Relaxed surfaces of Al2CO (R-3m)

Miller indices refer to the conventional cell with roughly a = 3.1 Å, c = 29.5 Å. A slab's termination, or an adsorbate's site, needn't be the most stable one. Unless it was free, the lattice is the bulk crystal's, which may come from another functional.

A (01-12) slab (16 Al, 8 C and 8 O atoms), relaxed in r2SCAN:
32
Lattice="3.0625 0 0 0 9.9109 0 0 0 24.4906" pbc="T T F"
Al 0 6.89 7.18
C 1.531 5.921 7.628
O 0 8.667 7.581
Al 0 4.381 8.373
Al 1.531 9.259 8.55
C 1.531 3.095 8.84
O 0 0.238 9.491
Al 0 2.122 9.551
Al 1.531 6.335 9.6
O 1.531 8.159 10.045
C 0 5.419 10.292
Al 1.531 3.946 10.901
Al 0 8.979 11.022
C 0 2.57 11.516
O 1.531 9.725 12.007
Al 0 5.858 12.197
Al 1.531 1.687 12.294
O 0 7.731 12.484
C 1.531 4.975 12.975
Al 1.531 8.477 13.469
Al 0 3.6 13.589
C 1.531 2.126 14.199
O 0 9.297 14.446
Al 0 1.21 14.89
Al 1.531 5.423 14.94
O 1.531 7.307 14.999
C 0 4.45 15.65
Al 0 8.197 15.94
Al 1.531 3.164 16.118
C 0 1.624 16.862
O 1.531 8.789 16.91
Al 1.531 0.655 17.311

A (01-15) slab (40 Al, 20 C and 20 O atoms), relaxed in r2SCAN:
80
Lattice="6.125 0 0 1.5313 10.707 0 0 0 25.9981" pbc="T T F"
Al 1.53 10.452 7.405
Al 1.53 7.272 7.489
Al 4.592 7.275 7.601
C 3.054 6.211 7.798
C 6.13 6.212 7.799
Al 1.53 4.645 8.207
Al 4.595 4.637 8.206
O 1.397 0.279 8.405
O 4.727 0.278 8.406
C 3.063 3.241 8.402
C 6.125 3.226 8.38
O 1.531 8.847 8.424
O 4.592 8.779 8.528
Al 4.583 2.05 8.763
Al 1.543 2.051 8.757
Al 3.126 9.488 9.466
Al 6.059 9.486 9.466
Al 3.057 6.305 9.821
Al 6.129 6.306 9.822
C 1.529 5.21 10.281
C 4.595 5.216 10.277
Al 3.062 3.635 10.521
Al 6.126 3.623 10.532
O 3.061 7.949 10.702
O 6.126 7.953 10.7
O 1.533 9.995 10.699
O 4.593 10.021 10.693
C 1.531 2.14 10.805
C 4.595 2.141 10.807
Al 6.125 1.028 11.304
Al 3.063 1.055 11.32
Al 1.532 8.488 11.82
Al 4.593 8.478 11.836
Al 1.531 5.222 12.228
Al 4.594 5.221 12.224
C 3.062 4.137 12.729
C 6.125 4.132 12.722
Al 1.531 2.616 12.999
Al 4.594 2.616 12.999
O 1.524 6.941 12.98
O 4.601 6.935 12.983
O 3.069 8.998 13.018
O 6.118 9.004 13.015
C 3.062 1.1 13.276
C 6.125 1.095 13.269
Al 1.531 0.01 13.771
Al 4.594 0.012 13.774
Al 3.062 7.451 14.179
Al 6.126 7.462 14.162
Al 3.063 4.204 14.695
Al 6.124 4.177 14.678
C 1.532 3.092 15.193
C 4.593 3.091 15.191
O 3.061 5.945 15.299
O 6.126 5.918 15.305
O 1.532 7.99 15.297
O 4.593 7.987 15.298
Al 3.062 1.61 15.466
Al 6.125 1.598 15.477
C 1.533 0.023 15.717
C 4.593 0.016 15.721
Al 1.536 9.634 16.178
Al 4.589 9.633 16.176
Al 1.467 6.451 16.532
Al 4.659 6.453 16.532
Al 1.52 3.181 17.241
Al 4.605 3.182 17.235
O 6.127 7.16 17.47
C 3.063 2.006 17.618
C 6.124 1.991 17.596
O 1.666 4.953 17.594
O 4.46 4.954 17.592
O 3.063 7.092 17.574
Al 1.533 0.587 17.791
Al 4.592 0.595 17.793
C 1.539 9.729 18.2
C 4.588 9.727 18.2
Al 6.126 8.664 18.397
Al 3.064 8.667 18.509
Al 3.063 5.488 18.593

A (0 1 -1 11) slab (48 Al, 24 C and 24 O atoms), relaxed in r2SCAN:
96
Lattice="6.125 0 0 1.5313 13.7721 0 0 0 25.188" pbc="T T F"
Al 3.088 3.45 7.502
Al 6.175 3.489 7.48
C 1.572 4.65 7.49
C 4.626 4.606 7.479
Al 1.709 13.19 7.607
Al 3.113 5.969 7.814
Al 6.095 6.098 7.813
O 4.975 10.854 7.89
O 1.794 11.438 7.863
C 4.427 7.59 8.061
C 1.247 7.746 8.068
Al 5.798 8.947 8.128
Al 2.874 8.645 8.211
O 3.227 13.435 8.448
O 6.341 13.417 8.49
Al 3.477 11.548 8.736
Al 6.267 11.6 9.023
C 6.184 2.43 9.167
C 3.12 2.497 9.236
Al 1.624 1.241 9.432
Al 4.63 1.235 9.418
Al 1.545 4.068 9.629
Al 4.606 4.053 9.617
O 3.062 9.859 9.6
O 6.156 9.789 9.741
C 2.995 5.672 9.934
C 6.071 5.65 9.945
Al 1.446 6.892 9.892
Al 4.533 6.857 9.926
O 4.613 11.789 10.281
O 1.375 11.757 10.456
Al 1.544 9.98 10.857
Al 4.618 9.977 10.879
C 1.535 0.656 11.342
C 4.595 0.675 11.34
O 1.532 8.111 11.338
O 4.583 8.109 11.328
Al 1.522 13.209 11.496
Al 4.599 13.214 11.467
Al 6.131 2.145 11.64
Al 3.083 2.161 11.619
Al 3.042 4.929 11.727
Al 6.114 4.919 11.743
C 1.518 3.688 11.789
C 4.582 3.709 11.827
O 3.071 10.029 12.136
O 6.098 10.011 12.205
Al 3.06 8.145 12.58
Al 6.128 8.162 12.608
O 3.09 6.297 12.983
O 6.117 6.278 13.052
Al 3.073 11.388 13.445
C 1.545 12.619 13.399
C 4.606 12.598 13.361
Al 1.525 0.39 13.548
Al 6.145 11.379 13.461
Al 4.573 0.374 13.569
Al 1.541 3.099 13.692
Al 4.589 3.094 13.721
C 3.061 1.86 13.848
C 6.121 1.88 13.846
O 1.531 8.197 13.85
O 4.604 8.198 13.861
Al 1.518 6.327 14.331
Al 4.569 6.331 14.309
O 1.687 4.551 14.732
O 4.575 4.519 14.907
C 3.117 10.657 15.243
Al 1.617 9.415 15.296
Al 4.655 9.45 15.262
C 6.193 10.635 15.254
O 3.031 6.519 15.447
O 6.125 6.448 15.588
Al 1.518 12.24 15.559
Al 4.582 12.255 15.571
Al 3.026 1.3 15.771
Al 6.032 1.295 15.756
C 4.537 0.039 15.952
C 1.472 0.105 16.021
Al 2.92 4.707 16.165
Al 5.71 4.759 16.452
O 2.846 2.891 16.698
O 5.96 2.872 16.74
Al 6.313 7.662 16.977
Al 3.389 7.36 17.06
C 1.815 8.562 17.12
C 4.761 8.718 17.127
O 1.268 4.87 17.325
O 4.212 5.454 17.298
Al 3.093 10.21 17.375
Al 6.074 10.339 17.374
Al 1.354 3.118 17.581
C 1.491 11.658 17.698
C 4.561 11.702 17.709
Al 3.012 12.819 17.708
Al 6.1 12.858 17.686

A (1 0 -1 16) slab (56 Al, 28 C and 28 O atoms), relaxed in r2SCAN:
112
Lattice="6.125 0 0 0 17.1809 0 0 0 23.5615" pbc="T T F"
Al 0.238 12.914 6.853
Al 2.825 12.914 6.853
C 3.822 1.448 6.986
C 5.366 1.448 6.986
O 1.532 9.574 7.219
O 4.594 9.603 7.22
C 3.093 14.725 7.312
C 6.096 14.725 7.312
Al 3.149 3.25 7.449
Al 6.039 3.25 7.449
Al 3.147 16.771 7.431
Al 6.042 16.771 7.431
Al 0.001 8.459 7.578
Al 3.063 8.459 7.578
O 1.532 7.218 7.694
O 4.594 7.249 7.706
C 1.532 3.745 8.42
Al 4.594 14.807 8.441
Al 1.532 14.897 8.362
O 3.075 11.806 8.504
O 6.114 11.806 8.504
C 4.594 3.903 8.611
Al 1.532 10.532 8.745
C 1.532 16.917 8.749
Al 4.594 10.543 8.758
Al 1.532 5.857 8.897
Al 4.594 5.9 8.926
Al 4.594 1.665 8.972
C 4.594 16.697 8.981
Al 1.532 1.779 9.101
O 0.007 9.302 9.272
O 3.056 9.302 9.272
O 1.532 13.896 10.011
Al 0.014 17.004 10.05
Al 3.049 17.004 10.05
C 0.015 6.087 10.141
C 3.049 6.087 10.141
O 4.594 13.827 10.06
Al 0.006 12.611 10.232
Al 3.058 12.611 10.232
Al 3.104 3.999 10.265
Al 6.084 3.999 10.265
C 0.002 1.736 10.438
C 3.062 1.736 10.438
O 1.532 11.382 10.526
O 4.594 11.359 10.544
Al 0.012 7.997 10.582
Al 3.052 7.997 10.582
O 0.036 15.94 11.539
O 3.028 15.94 11.539
Al 1.532 2.058 11.628
Al 4.594 2.052 11.601
C 1.532 3.979 11.776
C 4.594 3.98 11.805
Al 1.532 6.108 11.782
Al 4.594 6.108 11.782
C 1.532 8.238 11.788
C 4.594 8.236 11.759
Al 1.532 14.699 11.782
Al 4.594 14.699 11.782
Al 1.532 10.159 11.935
Al 4.594 10.164 11.963
O 0.036 13.457 12.025
O 3.028 13.457 12.025
O 1.532 0.835 13.038
O 4.594 0.857 13.02
Al 0.012 4.22 12.981
Al 3.052 4.22 12.981
C 0.002 10.481 13.125
C 3.062 10.481 13.125
Al 3.104 8.218 13.299
Al 6.084 8.218 13.299
Al 0.006 16.787 13.332
Al 3.058 16.787 13.332
C 0.015 6.129 13.422
C 3.049 6.129 13.422
Al 0.014 12.394 13.514
Al 3.049 12.394 13.514
O 4.594 15.57 13.504
O 1.532 15.502 13.553
O 0.007 2.915 14.291
O 3.056 2.915 14.291
Al 1.532 10.437 14.463
Al 4.594 6.317 14.637
Al 4.594 10.551 14.591
C 4.594 12.7 14.583
Al 1.532 6.359 14.667
Al 1.532 1.684 14.819
Al 4.594 1.674 14.806
C 1.532 12.481 14.814
C 4.594 8.314 14.952
O 3.075 0.411 15.06
O 6.114 0.411 15.06
C 1.532 8.471 15.143
Al 4.594 14.591 15.123
Al 1.532 14.501 15.201
O 1.532 4.999 15.87
O 4.594 4.967 15.857
Al 0.001 3.758 15.986
Al 3.063 3.758 15.986
Al 3.149 8.966 16.115
Al 6.039 8.966 16.115
Al 3.147 12.626 16.132
Al 6.042 12.626 16.132
O 1.532 2.643 16.344
O 4.594 2.614 16.343
C 3.093 14.673 16.252
C 6.096 14.673 16.252
C 3.822 10.768 16.578
C 5.366 10.768 16.578
Al 0.238 16.483 16.711
Al 2.825 16.483 16.711
